Relaxed point defects in TaNbHf2C4 (I-4m2)

Each is one defect in a periodic cell, named by the atoms that it adds and removes. Nearby atoms may have rearranged, and its site needn't be the most stable one. Unless it was free, the lattice is the bulk crystal's, which may come from another functional.

Cu in place of one Hf atom (C40CuHf19Nb10Ta10), relaxed in r2SCAN:
80
Lattice="-9.0873 4.5437 0 -4.5437 -9.0873 0 -9.0873 -4.5437 9.1172" pbc="T T T"
C -9.084 -6.815 0.016
Hf -6.813 -6.826 0.003
C -4.544 -6.813 0.003
Ta -9.08 -4.556 0.003
C -6.811 -4.547 0.003
Hf -11.361 -2.274 0
C -9.085 -2.271 0.01
Hf -6.81 -2.265 0.004
C -4.543 -2.276 0.023
Hf -2.269 -2.263 0.006
C -6.814 0.001 0.012
C -2.271 -0.002 0.003
C -9.085 2.271 0.002
Hf -6.814 2.264 0.006
Ta -4.537 0.004 0.051
C -13.627 -4.555 2.168
Hf -6.781 -9.086 2.323
Nb -13.633 -6.792 2.332
C -11.365 -6.81 2.314
Nb -9.085 -6.814 2.311
C -6.805 -6.819 2.313
Hf -11.38 -4.553 2.298
C -9.088 -4.548 2.259
Hf -6.803 -4.548 2.287
C -4.536 -4.543 2.257
Nb -13.624 -2.281 2.293
C -11.361 -2.279 2.301
Nb -9.102 -2.295 2.283
C -6.813 -2.274 2.309
Nb -4.525 -2.251 2.301
Hf -11.354 0.002 2.297
C -9.089 -0.006 2.257
Hf -6.83 0.004 2.3
C -4.537 -0.002 2.275
C -11.352 2.28 2.314
Cu -13.52 -4.261 4.203
C -9.093 -11.355 4.559
C -11.364 -9.096 4.573
Hf -9.109 -9.073 4.57
Ta -15.85 -6.763 4.572
C -13.631 -6.848 4.551
Ta -11.433 -6.778 4.566
C -9.083 -6.818 4.558
C -15.903 -4.551 4.591
Hf -9.068 -4.56 4.553
C -11.356 -4.547 4.579
C -6.811 -4.54 4.57
Ta -15.836 -2.32 4.568
Ta -11.399 -2.323 4.565
C -9.08 -2.284 4.557
Ta -6.814 -2.27 4.568
C -13.631 -2.236 4.554
Hf -13.612 0.023 4.569
C -11.357 -0.006 4.568
Hf -9.101 -0.034 4.57
C -11.358 -11.365 6.82
Nb -15.902 -9.083 6.833
Nb -11.385 -9.063 6.838
Hf -18.165 -6.8 6.839
C -15.896 -6.815 6.822
Hf -13.639 -6.785 6.814
C -11.37 -6.814 6.819
Hf -9.085 -6.82 6.816
Nb -11.421 -4.562 6.802
Nb -15.851 -4.549 6.81
C -15.889 -2.277 6.816
Hf -13.623 -2.31 6.823
C -11.366 -2.281 6.813
Hf -9.096 -2.288 6.829
Nb -15.864 -0.023 6.832
C -18.176 -9.092 6.865
C -13.628 -9.089 6.869
C -18.182 -4.539 6.874
C -9.081 -4.55 6.865
C -13.631 -4.549 6.959
C -20.442 -9.093 9.106
Ta -13.635 -9.073 9.112
C -11.357 -9.086 9.116
Ta -9.088 -4.555 9.087
Ta -18.171 -4.539 9.114

Cu in place of one Ta atom (C40CuHf20Nb10Ta9), relaxed in r2SCAN:
80
Lattice="-9.0873 4.5437 0 -4.5437 -9.0873 0 -9.0873 -4.5437 9.1172" pbc="T T T"
C -4.533 -6.666 0.022
C -9.085 -2.263 0.001
C -4.544 -2.258 0.003
Ta -4.554 0.029 0.003
C -9.091 2.154 0.016
Cu -9.338 4.21 0.283
Hf -11.382 -4.542 2.236
C -9.082 -4.537 2.24
Hf -6.801 -9.079 2.271
Nb -13.626 -6.785 2.28
C -11.367 -6.807 2.292
Nb -9.088 -6.815 2.256
C -6.803 -6.818 2.294
C -13.632 -4.533 2.333
Hf -6.795 -4.544 2.263
C -4.537 -4.527 2.255
Nb -13.625 -2.304 2.251
C -11.362 -2.276 2.292
Nb -9.091 -2.291 2.264
C -6.813 -2.266 2.298
Nb -4.538 -2.245 2.281
Hf -11.359 0 2.273
C -9.089 -0.008 2.255
Hf -6.827 0.01 2.275
C -4.546 0.004 2.261
C -11.361 2.28 2.306
C -9.086 -6.815 4.547
Hf -9.086 -4.545 4.507
C -9.083 -2.268 4.542
Hf -13.625 -9.089 4.561
C -11.36 -9.081 4.56
Hf -9.091 -9.077 4.559
Ta -15.9 -6.811 4.562
C -13.63 -6.815 4.554
Ta -11.352 -6.799 4.557
Ta -6.819 -6.806 4.557
C -15.906 -4.539 4.57
Hf -13.628 -4.535 4.591
C -11.356 -4.541 4.558
C -6.81 -4.543 4.552
C -13.628 -2.268 4.555
Ta -11.351 -2.285 4.554
Ta -6.821 -2.277 4.553
C -4.54 -2.271 4.552
Hf -13.628 -0.003 4.559
C -11.356 0.005 4.561
C -11.359 -11.36 6.812
Nb -15.87 -9.101 6.838
Nb -11.356 -9.088 6.84
Hf -18.178 -6.829 6.837
C -15.9 -6.809 6.811
Hf -13.622 -6.796 6.844
C -11.35 -6.807 6.814
Hf -9.09 -6.782 6.85
Nb -15.938 -4.526 6.846
C -9.077 -4.536 6.775
C -15.91 -2.266 6.815
C -11.342 -2.273 6.816
Hf -13.619 -11.38 6.856
C -18.153 -9.087 6.854
C -13.63 -9.079 6.853
C -18.17 -4.541 6.855
C -13.641 -4.536 6.867
Nb -11.287 -4.53 6.856
Hf -13.626 -2.266 6.851
Nb -15.952 0.007 6.85
C -18.167 -11.355 9.114
Hf -15.848 -11.384 9.114
C -20.313 -9.081 9.078
Ta -18.144 -9.115 9.107
C -15.894 -9.082 9.104
Ta -13.6 -9.058 9.112
Hf -20.474 -6.852 9.109
Hf -15.901 -6.809 9.113
Hf -11.346 -6.79 9.114
Ta -18.207 -4.553 9.112
C -20.443 -4.54 9.116
C -15.896 -4.536 9.109
C -11.46 -4.54 9.092
Hf -15.94 -2.234 9.11

Cu in place of one Nb atom (C40CuHf20Nb9Ta10), relaxed in r2SCAN:
80
Lattice="-9.0873 4.5437 0 -4.5437 -9.0873 0 -9.0873 -4.5437 9.1172" pbc="T T T"
C -9.09 -6.82 0.024
Hf -6.79 -6.819 0.041
C -6.808 -4.552 0.006
Ta -13.636 -4.523 0.028
C -11.371 -4.542 0.004
Ta -9.088 -4.544 0.022
Hf -11.377 -2.28 0.007
C -9.088 -2.277 0.003
Hf -6.804 -2.28 0.002
C -4.543 -2.266 0.007
Hf -2.272 -2.272 0.006
C -6.817 -0.007 0.001
Ta -4.541 0.015 0.016
C -2.269 0.003 0.005
C -9.093 2.259 0.008
Hf -6.835 2.271 0.014
Cu -13.395 -1.942 1.995
C -13.642 -4.678 2.237
C -4.541 -4.435 2.248
Hf -6.792 -9.055 2.288
C -11.368 -6.82 2.311
Nb -9.12 -6.786 2.288
C -6.929 -6.821 2.338
Hf -6.783 -4.576 2.286
Hf -11.41 -4.522 2.283
C -9.094 -4.549 2.263
C -11.275 -2.277 2.325
Nb -9.074 -2.298 2.273
C -6.823 -2.279 2.306
Nb -4.511 -2.264 2.284
Hf -11.37 -0.024 2.284
C -9.088 -0.015 2.258
Hf -6.817 -0.006 2.284
C -4.546 -0.007 2.26
Nb -9.117 2.241 2.286
C -11.362 2.268 2.3
Hf -13.642 -4.52 4.544
Hf -9.092 -4.548 4.547
Ta -15.863 -2.278 4.543
Ta -11.419 -2.284 4.541
C -9.08 -2.279 4.547
Hf -13.629 -0.036 4.549
C -11.362 -9.093 4.567
Hf -9.085 -9.073 4.561
Ta -15.906 -6.816 4.556
C -13.633 -6.821 4.558
Ta -11.385 -6.804 4.559
C -9.105 -6.816 4.558
C -15.904 -4.543 4.566
C -11.375 -4.543 4.563
C -6.81 -4.549 4.563
C -13.64 -2.28 4.623
Ta -6.788 -2.288 4.551
C -4.547 -2.277 4.557
C -11.368 -0.007 4.563
Hf -9.096 -0.019 4.555
C -11.357 -11.362 6.81
Nb -15.911 -9.107 6.841
Nb -11.362 -9.091 6.834
Hf -18.172 -6.824 6.838
C -15.904 -6.821 6.817
Hf -13.636 -6.814 6.836
C -11.362 -6.821 6.817
Hf -9.09 -6.812 6.837
Nb -15.896 -4.535 6.843
Nb -11.367 -4.528 6.843
C -15.907 -2.274 6.827
C -11.363 -2.275 6.822
Hf -9.09 -2.28 6.81
Nb -15.898 -0.013 6.839
C -18.177 -9.089 6.868
C -13.631 -9.088 6.86
C -18.179 -4.546 6.863
C -13.634 -4.548 6.872
C -9.091 -4.548 6.859
Hf -13.632 -2.272 6.884
C -13.63 -11.37 9.062
Ta -13.634 -9.111 9.115
C -11.358 -9.095 9.11
Ta -18.18 -4.566 9.116

Cu in place of one C atom (C39CuHf20Nb10Ta10), relaxed in r2SCAN:
80
Lattice="-9.0873 4.5437 0 -4.5437 -9.0873 0 -9.0873 -4.5437 9.1172" pbc="T T T"
C -9.087 -6.815 0.006
Hf -6.799 -6.825 0.016
Hf -11.372 -2.281 0.012
C -9.085 -2.275 -0.001
Hf -6.818 -2.269 0.003
C -4.549 -2.271 0.003
Hf -2.259 -2.261 0.013
Hf -6.831 2.277 0.016
Cu -13.631 -4.543 2.227
Hf -6.96 -9.086 2.288
C -11.357 -6.824 2.304
Nb -9.087 -6.817 2.29
C -6.819 -6.806 2.306
Hf -11.216 -4.545 2.285
C -9.072 -4.548 2.254
Hf -6.829 -4.534 2.278
C -4.543 -4.519 2.262
C -11.357 -2.265 2.302
C -6.815 -2.272 2.304
Nb -4.539 -2.301 2.278
Nb -9.092 -2.24 2.28
Nb -13.62 -2.092 2.292
Hf -11.36 0 2.285
C -9.087 -0.026 2.264
Hf -6.801 -0.009 2.282
C -4.559 0.004 2.261
Nb -9.097 2.092 2.289
C -11.361 2.266 2.304
Ta -15.882 -6.799 4.548
Ta -11.39 -6.796 4.543
C -9.086 -6.815 4.549
Ta -15.873 -2.281 4.541
Ta -11.382 -2.295 4.546
Hf -13.635 -9.101 4.586
C -11.361 -9.099 4.57
Hf -9.096 -9.085 4.581
C -13.627 -6.825 4.568
C -15.911 -4.55 4.568
C -11.356 -4.541 4.559
Hf -9.079 -4.547 4.573
C -6.812 -4.53 4.561
C -13.635 -2.263 4.569
C -9.075 -2.274 4.555
Ta -6.811 -2.279 4.556
C -4.554 -2.27 4.558
Hf -13.625 0.011 4.585
C -11.359 0.005 4.577
Hf -13.634 -4.542 4.712
C -11.354 -11.356 6.812
Hf -13.629 -11.339 6.826
Nb -15.913 -9.094 6.844
Nb -11.351 -9.079 6.836
Hf -18.173 -6.813 6.84
C -15.906 -6.821 6.818
C -11.361 -6.826 6.815
Hf -9.089 -6.834 6.822
Nb -15.92 -4.532 6.85
Nb -11.366 -4.545 6.841
C -9.085 -4.545 6.831
C -15.901 -2.272 6.818
C -11.359 -2.262 6.817
Nb -15.88 -0.012 6.836
C -18.169 -9.086 6.861
C -13.631 -9.087 6.861
Hf -13.637 -6.834 6.854
C -18.178 -4.545 6.858
C -13.635 -4.542 6.879
Hf -13.628 -2.258 6.852
Ta -9.089 -4.548 8.927
C -13.632 -11.346 9.104
C -20.436 -9.084 9.102
Ta -18.178 -9.089 9.096
C -15.904 -9.082 9.108
Ta -13.622 -9.087 9.091
C -11.359 -9.09 9.105
Ta -18.184 -4.54 9.091
C -15.902 -4.55 9.113
Ta -13.627 -4.541 9.097
C -11.365 -4.546 9.108
C -18.174 -2.282 9.103
